Relaxed point defects in Cu2HgGeTeS3 (Cm)

Each is one defect in a periodic cell, named by the atoms that it adds and removes. Nearby atoms may have rearranged, and its site needn't be the most stable one. Unless it was free, the lattice is the bulk crystal's, which may come from another functional.

One S vacancy (Cu12Ge6Hg6S17Te6), loosely relaxed in r2SCAN:
47
Lattice="3.8908 -8.0132 -5.4373 4.1637 -8.0132 5.4288 -8.0545 -8.0132 0.0085" pbc="T T T"
S 1.841 -9.834 -4.357
S -2.148 -13.873 -4.296
Hg 2.001 -12.126 -2.98
Ge 1.929 -8.014 -3.001
Ge -2.227 -12.097 -2.913
Hg -1.236 -16.042 -2.64
Te -3.976 -16.038 -1.509
S 4.11 -12.044 -1.48
S 0.231 -8.05 -1.482
S -3.943 -12.08 -1.429
Te -0.22 -19.982 -1.334
Te 3.395 -16.013 -1.312
Te -0.206 -12.112 -1.312
Te -4.333 -8.017 -1.308
Te -0.203 -3.992 -1.264
Cu -4.088 -13.911 -0.061
Cu 4.023 -13.829 -0.059
Cu 3.963 -10.181 -0.124
Cu 0.076 -9.845 -0.075
Cu 0.086 -6.268 -0.055
Cu 0.058 -22.197 -0.016
Cu 4.022 -18.182 -0.041
Cu -4.047 -10.263 -0.045
Cu -4.056 -5.77 -0.038
Cu 0.02 -1.791 0.05
Cu -0.096 -18.241 0.517
Cu -0.064 -13.8 0.565
S -2.003 -9.794 0.948
S 6.032 -14.237 1.005
S -2.003 -6.236 0.966
S -2.156 -17.822 1.144
S -6.027 -10.193 1.132
S 2.038 -10.147 1.107
S 2.019 -5.861 1.124
S 2.023 -18.248 1.19
S -2.127 -14.208 1.168
S 2.052 -13.775 1.208
Ge -2.504 -8.014 2.356
Hg -1.884 -20.106 2.53
Ge -2.193 -16.019 2.544
Ge 1.978 -11.919 2.532
Hg -1.866 -11.83 2.51
Ge 1.936 -4.002 2.453
Hg 2.165 -16.012 2.664
Hg 1.903 -7.993 2.701
S -3.9 -16.031 4.046
S 0.231 -11.98 3.991

One S vacancy (Cu12Ge6Hg6S17Te6, charge -2), loosely relaxed in r2SCAN:
47
Lattice="3.8908 -8.0132 -5.4373 4.1637 -8.0132 5.4288 -8.0545 -8.0132 0.0085" pbc="T T T"
S 1.822 -9.827 -4.364
S -2.152 -13.882 -4.273
Ge -2.243 -12.079 -2.989
Hg 2.014 -12.107 -3.028
Ge 1.923 -8.021 -2.965
Te -3.939 -16.047 -1.641
S -3.931 -12.082 -1.453
S 4.109 -12.058 -1.499
S 0.184 -8.044 -1.476
Te 3.48 -16.027 -1.431
Te -0.224 -12.149 -1.359
Te -0.28 -19.988 -1.299
Hg -0.735 -16.053 -1.329
Te -4.362 -8.006 -1.266
Te -0.256 -3.954 -1.325
Cu 4.005 -10.141 -0.174
Cu 3.978 -18.159 -0.06
Cu -4.054 -13.981 -0.125
Cu 3.96 -13.874 -0.095
Cu 0.09 -9.882 -0.136
Cu 0.129 -6.219 -0.12
Cu 0.049 -22.207 0.021
Cu -4.06 -10.284 -0.049
Cu -4.07 -5.729 -0.015
Cu 0.034 -1.779 0.066
Cu -0.13 -18.018 0.366
Cu -0.136 -14.039 0.375
S -1.964 -9.835 0.875
S -1.942 -6.162 0.867
S 5.995 -14.237 1.021
S 2.05 -10.177 1.025
S 1.97 -13.825 1.136
S 2.049 -5.866 1.069
S 1.977 -18.187 1.151
S -2.194 -17.869 1.246
S -6.023 -10.194 1.152
S -2.183 -14.149 1.268
Ge -2.537 -7.973 2.25
Ge 1.928 -4.002 2.409
Ge 1.93 -11.952 2.456
Hg -1.933 -11.731 2.549
Ge -2.21 -16.014 2.564
Hg 6.159 -12.173 2.574
Hg 1.941 -8.015 2.617
Hg 2.131 -15.999 2.694
S 0.205 -11.978 3.961
S -3.914 -16.024 4.059

One S vacancy (Cu12Ge6Hg6S17Te6, charge -1, atomic moments summing to 0.7 μB), loosely relaxed in r2SCAN:
47
Lattice="3.8908 -8.0132 -5.4373 4.1637 -8.0132 5.4288 -8.0545 -8.0132 0.0085" pbc="T T T"
S 1.824 -9.827 -4.367
S -2.158 -13.902 -4.238
Ge -2.272 -12.073 -2.989
Hg 2.001 -12.086 -2.995
Ge 1.902 -8.018 -2.968
Hg -0.783 -16.054 -1.56
Te -3.975 -16.034 -1.599
S 4.104 -12.042 -1.49
S 0.157 -8.045 -1.49
Te 3.548 -16.028 -1.382
S -3.953 -12.062 -1.449
Te -0.253 -12.103 -1.363
Te -0.277 -20.023 -1.317
Te -4.351 -8.019 -1.276
Te -0.267 -3.957 -1.319
Cu 3.965 -10.135 -0.162
Cu 4.002 -18.197 -0.074
Cu -4.081 -13.946 -0.118
Cu 3.987 -13.845 -0.085
Cu 0.051 -9.859 -0.112
Cu 0.076 -6.216 -0.129
Cu 0.054 -22.226 0.047
Cu -4.082 -10.278 -0.019
Cu -4.091 -5.762 0.001
Cu 0.035 -1.781 0.073
Cu -0.13 -18.028 0.288
Cu -0.127 -14.03 0.305
S -2.005 -9.829 0.93
S -1.985 -6.194 0.932
S 5.995 -14.234 1.028
S 2.022 -10.18 1.044
S 1.977 -18.202 1.114
S 1.974 -13.824 1.115
S 2.016 -5.858 1.063
S -2.174 -17.847 1.183
S -2.155 -14.193 1.2
S -6.038 -10.171 1.179
Ge -2.385 -7.999 2.335
Ge 1.912 -3.998 2.41
Ge 1.92 -11.966 2.463
Hg -1.926 -11.827 2.53
Ge -2.19 -16.026 2.55
Hg 2.111 -16.012 2.634
Hg 6.144 -12.13 2.555
Hg 2 -8 2.595
S 0.198 -12.013 3.967
S -3.888 -16.026 4.054

One S vacancy (Cu12Ge6Hg6S17Te6, charge -3, atomic moments summing to 0.8 μB), loosely relaxed in r2SCAN:
47
Lattice="3.8908 -8.0132 -5.4373 4.1637 -8.0132 5.4288 -8.0545 -8.0132 0.0085" pbc="T T T"
Cu -1.699 -13.601 -5.057
S 1.926 -9.847 -4.21
Hg -2.67 -15.366 -3.639
Ge -2.255 -12.007 -3.211
Ge 1.874 -8.03 -2.856
Hg 1.993 -12.232 -2.848
Hg -6.068 -11.964 -2.501
S -0.008 -16.06 -1.657
S 4.228 -12.127 -1.48
S 0.102 -7.989 -1.458
S -3.816 -11.97 -1.384
Te -0.302 -12.048 -1.384
Te -0.485 -4.051 -1.389
Te -0.087 -20.072 -1.268
Te 3.932 -16.181 -1.269
Te 3.99 -8.047 -1.338
Te -4.338 -7.847 -1.059
Cu -0.119 -22.382 -0.166
Cu 0.072 -17.692 -0.069
Cu 0.08 -14.34 -0.137
Cu 4.325 -10.297 -0.109
Cu 0.062 -9.832 -0.098
Cu 4.173 -13.904 -0.033
Cu -3.837 -13.835 -0.033
Cu 0.149 -6.212 0.001
Cu 0.052 -1.933 0.043
Cu -3.946 -10.168 0.051
Cu 3.959 -18.233 0.279
S 2.217 -10.162 0.772
S 2.088 -13.805 0.923
S -1.819 -6.371 1.148
S 2.162 -5.854 1.073
S -1.875 -17.841 1.171
S -1.869 -14.196 1.18
S 6.108 -14.223 1.19
S -5.977 -10.277 1.174
S -1.896 -9.911 1.166
S 1.928 -17.889 1.294
Ge 1.559 -11.894 2.288
Hg 2.063 -8.173 2.327
Ge -2.04 -16.033 2.542
Ge 2.067 -4.065 2.484
Ge -2.015 -8.088 2.581
Hg 1.973 -15.645 2.657
Hg -1.479 -11.97 2.772
S -3.845 -16.189 3.933
S -0.011 -12.274 4.831

One S vacancy (Cu12Ge6Hg6S17Te6), relaxed in HSE06:
47
Lattice="3.8908 -8.0132 -5.4373 4.1637 -8.0132 5.4288 -8.0545 -8.0132 0.0085" pbc="T T T"
S -2.135 -13.856 -4.259
S 1.867 -9.827 -4.343
Hg 1.985 -12.114 -2.981
Ge 1.957 -8.021 -3.001
Ge -2.216 -12.089 -2.908
Hg -1.258 -16.033 -2.692
Te -3.945 -16.037 -1.52
S -3.957 -12.083 -1.49
S 4.104 -12.047 -1.527
S 0.241 -8.046 -1.526
Te -0.229 -19.987 -1.325
Te 3.373 -16.026 -1.343
Te -0.212 -12.106 -1.316
Te -4.333 -8.016 -1.299
Te -0.215 -3.995 -1.263
Cu -4.088 -13.909 -0.067
Cu 4.026 -13.84 -0.074
Cu -4.042 -10.287 -0.054
Cu 3.956 -10.185 -0.13
Cu 0.079 -9.836 -0.065
Cu 0.075 -22.212 -0.009
Cu 4.036 -18.19 -0.046
Cu 0.095 -6.274 -0.05
Cu -4.059 -5.749 -0.045
Cu 0.047 -1.784 0.038
Cu -0.087 -18.212 0.523
Cu -0.059 -13.847 0.552
S 6.039 -14.246 1.039
S -2.013 -9.781 0.975
S -2.01 -6.229 0.988
S 2.04 -18.247 1.227
S -2.16 -17.81 1.175
S -2.13 -14.22 1.2
S 2.064 -13.78 1.231
S -6.013 -10.209 1.168
S 2.036 -10.161 1.16
S 2.023 -5.846 1.166
Ge -2.512 -8.003 2.348
Hg 6.132 -12.095 2.528
Ge 1.988 -11.937 2.539
Hg -1.9 -11.821 2.513
Ge 1.947 -4 2.469
Ge -2.187 -16.02 2.556
Hg 2.156 -16.009 2.681
Hg 1.87 -7.986 2.696
S 0.219 -11.973 3.928
S -3.917 -16.026 3.994

One S vacancy (Cu12Ge6Hg6S17Te6, charge -2), relaxed in HSE06:
47
Lattice="3.8908 -8.0132 -5.4373 4.1637 -8.0132 5.4288 -8.0545 -8.0132 0.0085" pbc="T T T"
S 1.832 -9.825 -4.345
S -2.13 -13.862 -4.242
Ge -2.226 -12.074 -2.982
Hg 2.004 -12.117 -3.037
Ge 1.924 -8.031 -2.962
Te -3.947 -16.044 -1.651
Te 3.455 -16.026 -1.452
S -3.934 -12.082 -1.503
S 4.109 -12.054 -1.54
S 0.165 -8.048 -1.53
Hg -0.782 -16.055 -1.377
Te -0.217 -12.152 -1.381
Te -0.28 -19.983 -1.291
Te -4.366 -8.013 -1.257
Te -0.26 -3.951 -1.322
Cu 3.997 -10.132 -0.179
Cu 3.991 -18.155 -0.077
Cu -4.057 -13.981 -0.123
Cu 3.968 -13.884 -0.106
Cu 0.101 -9.883 -0.138
Cu 0.141 -6.233 -0.123
Cu 0.073 -22.218 0.024
Cu -4.055 -10.305 -0.04
Cu -4.066 -5.717 -0.032
Cu 0.054 -1.773 0.076
Cu -0.115 -17.997 0.371
Cu -0.134 -14.056 0.375
S -1.96 -9.82 0.891
S -1.936 -6.152 0.873
S 6.004 -14.253 1.048
S 2.045 -10.19 1.086
S 2.047 -5.855 1.118
S 1.996 -18.199 1.182
S 1.982 -13.816 1.167
S -6.013 -10.21 1.196
S -2.19 -17.853 1.26
S -2.185 -14.173 1.301
Ge -2.528 -7.956 2.243
Ge 1.94 -4.003 2.43
Ge 1.94 -11.964 2.47
Hg -1.97 -11.709 2.545
Ge -2.205 -16.023 2.574
Hg 6.141 -12.172 2.573
Hg 1.92 -8.003 2.634
Hg 2.098 -16.003 2.693
S 0.191 -11.97 3.893
S -3.924 -16.027 4.016

One S vacancy (Cu12Ge6Hg6S17Te6, charge -1, atomic moments summing to 0.7 μB), loosely relaxed in HSE06:
47
Lattice="3.8908 -8.0132 -5.4373 4.1637 -8.0132 5.4288 -8.0545 -8.0132 0.0085" pbc="T T T"
S 1.841 -9.827 -4.338
S -2.142 -13.885 -4.202
Ge -2.258 -12.064 -2.977
Hg 1.981 -12.083 -2.99
Ge 1.913 -8.023 -2.967
Hg -0.86 -16.039 -1.737
Te -3.982 -16.039 -1.602
S -3.963 -12.053 -1.501
S 4.091 -12.048 -1.529
S 0.161 -8.046 -1.531
Te 3.54 -16.04 -1.4
Te -0.254 -12.113 -1.374
Te -0.268 -20.012 -1.325
Te -4.359 -8.018 -1.297
Te -0.28 -3.957 -1.325
Cu 3.968 -10.138 -0.161
Cu 4.014 -18.214 -0.063
Cu -4.083 -13.942 -0.121
Cu 3.995 -13.856 -0.086
Cu 0.054 -9.866 -0.108
Cu 0.087 -6.226 -0.115
Cu 0.083 -22.229 0.042
Cu -4.094 -10.286 -0.024
Cu -4.094 -5.758 -0.012
Cu 0.062 -1.767 0.08
Cu -0.12 -18.003 0.294
Cu -0.112 -14.045 0.309
S -2.011 -9.819 0.961
S -1.989 -6.196 0.963
S 6.012 -14.246 1.056
S 2.017 -10.19 1.093
S 2.019 -5.845 1.113
S 1.986 -18.206 1.152
S -2.163 -17.827 1.207
S -2.148 -14.202 1.219
S 1.991 -13.824 1.157
S -6.028 -10.18 1.228
Ge -2.372 -7.995 2.339
Ge 1.92 -3.999 2.438
Ge -2.182 -16.02 2.547
Ge 1.925 -11.974 2.47
Hg -1.961 -11.823 2.532
Hg 6.119 -12.136 2.553
Hg 1.985 -7.995 2.604
Hg 2.097 -16.018 2.66
S 0.186 -12.011 3.907
S -3.891 -16.023 4.004

One Te vacancy (Cu16Ge8Hg8S24Te7), relaxed in r2SCAN:
63
Lattice="-8.0545 -8.0132 0.0085 8.0545 -8.0132 -0.0085 -7.7816 0 10.8747" pbc="T T T"
Cu 0.029 -9.808 0.045
Cu 0.029 -6.219 0.045
Cu 0.083 -14.25 0.064
Cu -4.073 -10.222 0.092
Cu -4.073 -5.804 0.092
Cu 0.083 -1.777 0.064
S -1.995 -14.233 1.11
S 2.037 -10.215 1.146
S -2.023 -9.792 1.142
S -2.023 -6.234 1.142
S 2.037 -5.812 1.146
S -1.995 -1.793 1.11
S -6.053 -10.133 1.266
S -6.053 -5.893 1.266
Ge 1.956 -12.075 2.485
Hg -1.946 -12.003 2.54
Ge 6.107 -8.013 2.514
Hg -1.946 -4.023 2.54
Ge 1.956 -3.952 2.485
Ge -2.193 -8.013 2.587
Hg 2.135 -8.013 2.585
S 0.219 -12.063 3.978
Hg -7.679 -8.013 3.995
S -3.95 -8.013 3.95
S 4.362 -8.013 3.978
S 0.219 -3.963 3.978
Te -4.14 -12.018 4.18
Te -0.118 -8.013 4.164
Te -4.14 -4.008 4.18
Cu -3.82 -14.263 5.402
Cu 0.164 -10.261 5.409
Cu -3.813 -9.75 5.396
Cu -3.813 -6.277 5.396
Cu 0.164 -5.765 5.409
Cu -3.82 -1.763 5.402
Cu -7.8 -10.332 5.542
Cu -7.8 -5.694 5.542
S -5.874 -14.233 6.535
S -9.875 -10.177 6.538
S -5.869 -9.79 6.541
S -5.869 -6.237 6.541
S -9.875 -5.85 6.538
S -5.874 -1.794 6.535
S -1.86 -10.235 6.555
S -1.86 -5.792 6.555
Ge -1.896 -12.04 7.948
Ge 2.101 -8.013 7.941
Ge -1.896 -3.986 7.948
Hg -5.759 -12.053 8.01
Ge -5.985 -8.013 7.971
Hg -1.714 -8.013 8.008
Hg -5.759 -3.973 8.01
Hg -9.826 -8.013 8.061
S -3.623 -12.063 9.449
S 0.399 -8.013 9.45
S -3.623 -3.963 9.449
S -7.676 -8.013 9.479
Te -7.977 -12.029 9.62
Te -12.052 -8.013 9.632
Te -3.97 -8.013 9.582
Te -7.977 -3.998 9.62
Cu -3.735 -10.26 10.861
Cu -3.735 -5.766 10.861
